Relaxed structures: Ir(111) on Na2O(110) (antifluorite structure)

The metal film is strained to fit the substrate, and the learned potential PET-MAD placed it. DFT then relaxed the substrate's upper half and the film's two nearest planes, with the rest of the film rigid.

The interface (64 Ir, 50 Na and 25 O atoms), relaxed in r2SCAN+rVV10:
139
Lattice="0 5.4779 0 -19.3671 0 0 0 0 27.8751" pbc="T T F"
Na -17.432 1.254 5.5
Na -13.558 1.254 5.5
Na -9.685 1.254 5.5
Na -5.811 1.254 5.5
Na -1.938 1.254 5.5
Na -17.428 4.205 5.503
Na -13.555 4.205 5.503
Na -9.682 4.205 5.503
Na -5.808 4.205 5.503
Na -1.935 4.205 5.503
O -15.494 5.47 5.656
O -11.62 5.47 5.656
O -7.747 5.47 5.656
O -3.873 5.47 5.656
O 0 5.47 5.656
O -17.432 2.734 7.404
O -13.559 2.734 7.404
O -9.685 2.734 7.404
O -5.812 2.734 7.404
O -1.938 2.734 7.404
Na -15.494 1.364 7.475
Na -11.62 1.364 7.475
Na -7.747 1.364 7.475
Na -3.874 1.364 7.475
Na 0 1.364 7.475
Na -19.364 4.097 7.477
Na -15.491 4.097 7.477
Na -11.617 4.097 7.477
Na -7.744 4.097 7.477
Na -3.871 4.097 7.477
O -15.494 0 9.411
O -11.62 0 9.411
O -7.747 0 9.411
O -3.873 0 9.411
O 0 0 9.411
Na -17.43 1.369 9.411
Na -13.557 1.369 9.411
Na -9.684 1.369 9.411
Na -5.81 1.369 9.411
Na -1.937 1.369 9.411
Na -17.43 4.108 9.41
Na -13.557 4.108 9.41
Na -9.684 4.108 9.41
Na -5.81 4.108 9.41
Na -1.937 4.108 9.41
Na -7.744 4.078 11.249
Na -3.928 1.313 11.308
Na -7.74 1.401 11.253
O -17.439 2.749 11.348
O -5.785 2.71 11.313
O -9.706 2.765 11.316
Na -11.563 4.165 11.293
Na -0.048 1.323 11.383
Na -11.596 1.443 11.391
Na -15.552 1.465 11.398
O -1.952 2.709 11.383
O -13.537 2.76 11.389
Na -19.328 4.032 11.389
Na -3.898 4.028 11.385
Na -15.437 4.164 11.428
O -7.73 0 12.979
Na -9.548 1.319 13.24
Na -9.61 4.121 13.244
Na -5.939 4.131 13.237
Na -13.64 1.122 13.283
Na -5.854 1.343 13.251
Na -17.64 1.425 13.295
Na -2.259 1.545 13.35
Na -17.283 4.095 13.306
Na -1.887 4.277 13.283
O -11.538 0.149 13.383
Na -13.1 3.83 13.382
O -19.195 5.24 13.448
O -3.957 5.309 13.383
O -15.747 0.281 13.457
Ir -16.116 0.597 15.585
Ir -11.427 0.573 15.566
Ir -18.809 4.864 15.606
Ir -4.104 4.88 15.56
Ir -6.615 0.644 15.826
Ir -18.703 2.12 15.815
Ir -8.934 2.078 15.842
Ir -4.118 2.124 15.796
Ir -16.151 3.317 15.802
Ir -11.354 3.326 15.809
Ir -6.592 3.378 15.845
Ir -8.932 4.779 15.841
Ir -1.726 0.704 15.875
Ir -13.807 2.054 15.852
Ir -1.725 3.386 15.853
Ir -13.823 4.75 15.867
Ir -17.077 4.785 17.847
Ir -9.828 0.661 17.927
Ir -4.951 0.675 17.905
Ir -0.077 0.677 17.949
Ir -17.053 2.008 17.903
Ir -12.191 2 17.937
Ir -4.934 3.447 17.925
Ir -0.085 3.452 17.946
Ir -12.195 4.767 17.934
Ir -14.657 0.658 17.954
Ir -7.361 2.025 17.99
Ir -2.555 2.046 17.985
Ir -14.641 3.404 17.996
Ir -9.802 3.418 17.966
Ir -7.354 4.776 17.993
Ir -2.559 4.792 17.951
Ir -17.872 0.67 20.103
Ir -13.03 0.67 20.103
Ir -8.189 0.67 20.103
Ir -3.347 0.67 20.103
Ir -15.451 2.039 20.103
Ir -10.61 2.039 20.103
Ir -5.768 2.039 20.103
Ir -0.926 2.039 20.103
Ir -17.872 3.409 20.103
Ir -13.03 3.409 20.103
Ir -8.189 3.409 20.103
Ir -3.347 3.409 20.103
Ir -15.451 4.778 20.103
Ir -10.61 4.778 20.103
Ir -5.768 4.778 20.103
Ir -0.926 4.778 20.103
Ir -16.258 0.67 22.317
Ir -11.416 0.67 22.317
Ir -6.575 0.67 22.317
Ir -1.733 0.67 22.317
Ir -18.679 2.039 22.317
Ir -13.837 2.039 22.317
Ir -8.996 2.039 22.317
Ir -4.154 2.039 22.317
Ir -16.258 3.409 22.317
Ir -11.416 3.409 22.317
Ir -6.575 3.409 22.317
Ir -1.733 3.409 22.317
Ir -18.679 4.778 22.317
Ir -13.837 4.778 22.317
Ir -8.996 4.778 22.317
Ir -4.154 4.778 22.317

The substrate's slab alone (50 Na and 25 O atoms), relaxed in r2SCAN+rVV10:
75
Lattice="0 5.4779 0 -19.3671 0 0 0 0 27.8751" pbc="T T F"
Na -17.432 1.254 5.5
Na -13.558 1.254 5.5
Na -9.685 1.254 5.5
Na -5.811 1.254 5.5
Na -1.938 1.254 5.5
Na -17.428 4.205 5.503
Na -13.555 4.205 5.503
Na -9.682 4.205 5.503
Na -5.808 4.205 5.503
Na -1.935 4.205 5.503
O -15.494 5.47 5.656
O -11.62 5.47 5.656
O -7.747 5.47 5.656
O -3.873 5.47 5.656
O 0 5.47 5.656
O -17.432 2.734 7.404
O -13.559 2.734 7.404
O -9.685 2.734 7.404
O -5.812 2.734 7.404
O -1.938 2.734 7.404
Na -15.494 1.364 7.475
Na -11.62 1.364 7.475
Na -7.747 1.364 7.475
Na -3.874 1.364 7.475
Na 0 1.364 7.475
Na -19.364 4.097 7.477
Na -15.491 4.097 7.477
Na -11.617 4.097 7.477
Na -7.744 4.097 7.477
Na -3.871 4.097 7.477
O -15.494 0 9.41
O -11.62 0 9.41
O -7.747 0 9.41
O -3.873 0 9.41
O 0 0 9.41
Na -17.43 1.369 9.41
Na -13.557 1.369 9.41
Na -9.684 1.369 9.41
Na -5.81 1.369 9.41
Na -1.937 1.369 9.41
Na -17.43 4.108 9.41
Na -13.557 4.108 9.41
Na -9.684 4.108 9.41
Na -5.81 4.108 9.41
Na -1.937 4.108 9.41
Na -15.496 1.373 11.343
Na -11.623 1.373 11.343
Na -7.75 1.373 11.343
Na -3.876 1.373 11.343
Na -0.003 1.373 11.343
Na -19.365 4.107 11.342
Na -15.491 4.107 11.342
Na -11.618 4.107 11.342
Na -7.745 4.107 11.342
Na -3.871 4.107 11.342
O -17.431 2.738 11.414
O -13.558 2.738 11.414
O -9.685 2.738 11.414
O -5.811 2.738 11.414
O -1.938 2.738 11.414
O -15.494 5.476 13.166
O -11.621 5.476 13.166
O -7.747 5.476 13.166
O -3.874 5.476 13.166
O 0 5.476 13.166
Na -17.431 1.256 13.319
Na -13.558 1.256 13.319
Na -9.684 1.256 13.319
Na -5.811 1.256 13.319
Na -1.938 1.256 13.319
Na -17.427 4.211 13.32
Na -13.554 4.211 13.32
Na -9.681 4.211 13.32
Na -5.807 4.211 13.32
Na -1.934 4.211 13.32

The strained film alone (64 Ir atoms), relaxed in r2SCAN+rVV10:
64
Lattice="0 5.4779 0 -19.3671 0 0 0 0 27.8751" pbc="T T F"
Ir -16.113 0.617 15.673
Ir -11.271 0.617 15.673
Ir -6.429 0.617 15.673
Ir -1.588 0.617 15.673
Ir -18.534 1.987 15.673
Ir -13.692 1.987 15.673
Ir -8.85 1.987 15.673
Ir -4.009 1.987 15.673
Ir -16.113 3.356 15.673
Ir -11.271 3.356 15.673
Ir -6.429 3.356 15.673
Ir -1.588 3.356 15.673
Ir -18.534 4.726 15.673
Ir -13.692 4.726 15.673
Ir -8.85 4.726 15.673
Ir -4.009 4.726 15.673
Ir -19.352 0.619 17.821
Ir -14.511 0.619 17.821
Ir -9.669 0.619 17.821
Ir -4.827 0.619 17.821
Ir -16.932 1.988 17.821
Ir -12.09 1.988 17.821
Ir -7.248 1.988 17.821
Ir -2.406 1.988 17.821
Ir -19.352 3.358 17.821
Ir -14.511 3.358 17.821
Ir -9.669 3.358 17.821
Ir -4.827 3.358 17.821
Ir -16.932 4.727 17.821
Ir -12.09 4.727 17.821
Ir -7.248 4.727 17.821
Ir -2.406 4.727 17.821
Ir -17.749 0.62 19.983
Ir -12.907 0.62 19.983
Ir -8.066 0.62 19.983
Ir -3.224 0.62 19.983
Ir -15.328 1.989 19.983
Ir -10.487 1.989 19.983
Ir -5.645 1.989 19.983
Ir -0.803 1.989 19.983
Ir -17.749 3.359 19.983
Ir -12.907 3.359 19.983
Ir -8.066 3.359 19.983
Ir -3.224 3.359 19.983
Ir -15.328 4.728 19.983
Ir -10.487 4.728 19.983
Ir -5.645 4.728 19.983
Ir -0.803 4.728 19.983
Ir -16.135 0.62 22.197
Ir -11.293 0.62 22.197
Ir -6.452 0.62 22.197
Ir -1.61 0.62 22.197
Ir -18.556 1.989 22.197
Ir -13.714 1.989 22.197
Ir -8.873 1.989 22.197
Ir -4.031 1.989 22.197
Ir -16.135 3.359 22.197
Ir -11.293 3.359 22.197
Ir -6.452 3.359 22.197
Ir -1.61 3.359 22.197
Ir -18.556 4.728 22.197
Ir -13.714 4.728 22.197
Ir -8.873 4.728 22.197
Ir -4.031 4.728 22.197
